Relaxed structures: I41/amd Sn(100) on Aem2 Ta3S2(010)

7 cells of Sn(100) on 3 of Ta3S2(010), with [010] along [001]; the film is strained by +0.6% and −3.7% in the plane and +1.7% along its normal. The learned potential PET-MAD placed the film on the substrate, for up to three pairs of terminations. DFT then relaxed up to 6 Å on each side of the interface, with the rest of the substrate held and the rest of the film rigid, and the same atoms of each slab alone.

The interface (S48Sn56Ta72), relaxed in r2SCAN+rVV10:
176
Lattice="5.6194 0 0 0 22.4289 0 0 0 40.96" pbc="T T F"
S 3.409 1.159 6.759
S 0.596 6.31 6.758
S 3.409 8.636 6.759
S 0.596 13.786 6.758
S 3.409 16.112 6.759
S 0.596 21.263 6.758
S 0.696 3.051 8.045
S 3.504 4.421 8.043
S 0.696 10.528 8.045
S 3.504 11.897 8.043
S 0.696 18.004 8.045
S 3.504 19.374 8.043
Ta 1.389 0.734 8.071
Ta 4.198 6.739 8.072
Ta 1.389 8.211 8.071
Ta 4.198 14.215 8.072
Ta 1.389 15.687 8.071
Ta 4.198 21.692 8.072
Ta 4.195 2.107 8.978
Ta 1.388 5.37 8.978
Ta 4.195 9.583 8.978
Ta 1.388 12.846 8.978
Ta 4.195 17.059 8.978
Ta 1.388 20.322 8.978
Ta 1.304 2.588 10.401
Ta 4.111 4.886 10.401
Ta 5.569 7.438 10.448
Ta 1.304 10.064 10.401
Ta 4.111 12.363 10.401
Ta 5.569 14.914 10.448
Ta 1.304 17.54 10.401
Ta 4.111 19.839 10.401
Ta 5.569 22.391 10.448
Ta 2.759 0.037 10.451
Ta 2.759 7.513 10.451
Ta 2.759 14.989 10.451
Ta 4.247 2.099 11.846
Ta 1.437 5.378 11.846
Ta 4.247 9.575 11.846
Ta 1.437 12.854 11.846
Ta 4.247 17.052 11.846
Ta 1.437 20.33 11.846
S 0.707 3.11 12.718
S 3.517 4.367 12.718
S 0.707 10.586 12.718
S 3.517 11.843 12.718
S 0.707 18.062 12.718
S 3.517 19.319 12.718
Ta 1.398 0.782 12.86
Ta 4.208 6.694 12.86
Ta 1.398 8.258 12.86
Ta 4.208 14.171 12.86
Ta 1.398 15.734 12.86
Ta 4.208 21.647 12.86
S 3.506 1.29 14.021
S 0.696 6.187 14.021
S 3.506 8.766 14.021
S 0.696 13.663 14.021
S 3.506 16.242 14.021
S 0.696 21.139 14.021
S 0.696 1.29 15.415
S 3.506 6.187 15.415
S 0.696 8.766 15.415
S 3.506 13.663 15.415
S 0.696 16.242 15.415
S 3.506 21.139 15.415
Ta 4.208 0.782 16.576
Ta 1.398 6.694 16.576
Ta 4.208 8.258 16.576
Ta 1.398 14.171 16.576
Ta 4.208 15.734 16.576
Ta 1.398 21.647 16.576
S 3.517 3.11 16.718
S 0.707 4.367 16.718
S 3.517 10.586 16.718
S 0.707 11.843 16.718
S 3.517 18.062 16.718
S 0.707 19.319 16.718
Ta 1.437 2.099 17.59
Ta 4.247 5.378 17.59
Ta 1.437 9.575 17.59
Ta 4.247 12.854 17.59
Ta 1.437 17.052 17.59
Ta 4.247 20.33 17.59
Ta 5.612 0.039 18.999
Ta 4.107 2.574 19.033
Ta 1.305 4.902 19.039
Ta 2.804 7.441 19.004
Ta 5.611 7.516 19.005
Ta 4.114 10.052 19.037
Ta 1.302 12.377 19.037
Ta 2.801 14.913 19.005
Ta 5.614 14.987 19.004
Ta 4.118 17.526 19.038
Ta 1.295 19.854 19.033
Ta 2.802 22.39 18.999
Ta 1.411 2.092 20.471
Ta 4.224 5.377 20.469
Ta 1.411 9.573 20.466
Ta 4.221 12.856 20.466
Ta 1.413 17.052 20.468
Ta 4.221 20.337 20.472
Ta 4.195 0.769 21.398
S 3.499 3.09 21.382
S 0.688 4.386 21.401
Ta 1.384 6.712 21.396
Ta 4.209 8.245 21.427
S 3.5 10.567 21.39
S 0.69 11.862 21.391
Ta 1.399 14.184 21.428
Ta 4.194 15.717 21.396
S 3.497 18.043 21.399
S 0.688 19.339 21.383
Ta 1.385 21.66 21.398
S 0.638 1.169 22.677
S 3.448 6.263 22.659
S 0.663 8.673 22.659
S 3.473 13.756 22.659
S 0.638 16.167 22.658
S 3.447 21.26 22.677
Sn 3.751 2.47 25.108
Sn 3.733 8.928 25.087
Sn 0.92 13.509 25.084
Sn 0.938 19.968 25.106
Sn 0.948 3.92 25.316
Sn 3.757 18.517 25.318
Sn 0.968 0.726 25.522
Sn 3.768 5.693 25.469
Sn 0.954 7.117 25.465
Sn 0.928 10.322 25.452
Sn 3.737 12.114 25.453
Sn 3.763 15.319 25.465
Sn 0.957 16.745 25.468
Sn 3.778 21.711 25.522
Sn 3.73 2.381 28.133
Sn 3.734 8.789 28.142
Sn 0.925 13.649 28.142
Sn 0.921 20.058 28.133
Sn 0.921 4.025 28.292
Sn 3.731 18.414 28.293
Sn 3.734 5.585 28.434
Sn 0.922 7.229 28.388
Sn 0.922 10.45 28.388
Sn 3.732 11.988 28.389
Sn 3.731 15.21 28.388
Sn 0.924 16.854 28.433
Sn 0.917 0.818 28.454
Sn 3.726 21.621 28.454
Sn 0.93 0.969 31.362
Sn 3.738 2.244 31.363
Sn 0.93 4.173 31.362
Sn 3.738 5.448 31.363
Sn 0.93 7.377 31.362
Sn 3.738 8.652 31.363
Sn 0.93 10.581 31.362
Sn 3.738 11.857 31.363
Sn 0.93 13.785 31.362
Sn 3.738 15.061 31.363
Sn 0.93 16.989 31.362
Sn 3.738 18.265 31.363
Sn 0.93 20.193 31.362
Sn 3.738 21.469 31.363
Sn 0.929 0.678 34.338
Sn 3.739 2.541 34.338
Sn 0.929 3.882 34.338
Sn 3.739 5.745 34.338
Sn 0.929 7.086 34.338
Sn 3.739 8.949 34.338
Sn 0.929 10.29 34.338
Sn 3.739 12.153 34.338
Sn 0.929 13.495 34.338
Sn 3.739 15.357 34.338
Sn 0.929 16.699 34.338
Sn 3.739 18.561 34.338
Sn 0.929 19.903 34.338
Sn 3.739 21.765 34.338

The strained slab of I41/amd Sn(100) alone (Sn56), relaxed in r2SCAN+rVV10:
56
Lattice="5.6194 0 0 0 22.4289 0 0 0 22.4" pbc="T T F"
Sn 0.907 0.712 6.744
Sn 3.717 2.488 6.742
Sn 0.907 3.916 6.743
Sn 3.717 5.693 6.744
Sn 0.907 7.12 6.744
Sn 3.717 8.897 6.744
Sn 0.907 10.324 6.745
Sn 3.717 12.101 6.744
Sn 0.907 13.528 6.744
Sn 3.716 15.305 6.745
Sn 0.907 16.732 6.745
Sn 3.716 18.509 6.744
Sn 0.907 19.937 6.741
Sn 3.717 21.713 6.745
Sn 0.908 0.838 9.675
Sn 3.717 2.363 9.673
Sn 0.908 4.042 9.674
Sn 3.718 5.567 9.675
Sn 0.908 7.246 9.675
Sn 3.718 8.771 9.674
Sn 0.908 10.45 9.675
Sn 3.717 11.975 9.674
Sn 0.907 13.655 9.674
Sn 3.717 15.179 9.674
Sn 0.907 16.859 9.675
Sn 3.717 18.383 9.675
Sn 0.907 20.063 9.673
Sn 3.717 21.588 9.675
Sn 0.91 0.961 12.686
Sn 3.718 2.236 12.687
Sn 0.91 4.165 12.686
Sn 3.718 5.44 12.687
Sn 0.91 7.369 12.686
Sn 3.718 8.645 12.687
Sn 0.91 10.573 12.686
Sn 3.718 11.849 12.687
Sn 0.91 13.777 12.686
Sn 3.718 15.053 12.687
Sn 0.91 16.981 12.686
Sn 3.718 18.257 12.687
Sn 0.91 20.186 12.686
Sn 3.718 21.461 12.687
Sn 0.909 0.67 15.662
Sn 3.718 2.533 15.662
Sn 0.909 3.874 15.662
Sn 3.718 5.737 15.662
Sn 0.909 7.079 15.662
Sn 3.718 8.941 15.662
Sn 0.909 10.283 15.662
Sn 3.718 12.145 15.662
Sn 0.909 13.487 15.662
Sn 3.718 15.349 15.662
Sn 0.909 16.691 15.662
Sn 3.718 18.553 15.662
Sn 0.909 19.895 15.662
Sn 3.718 21.758 15.662
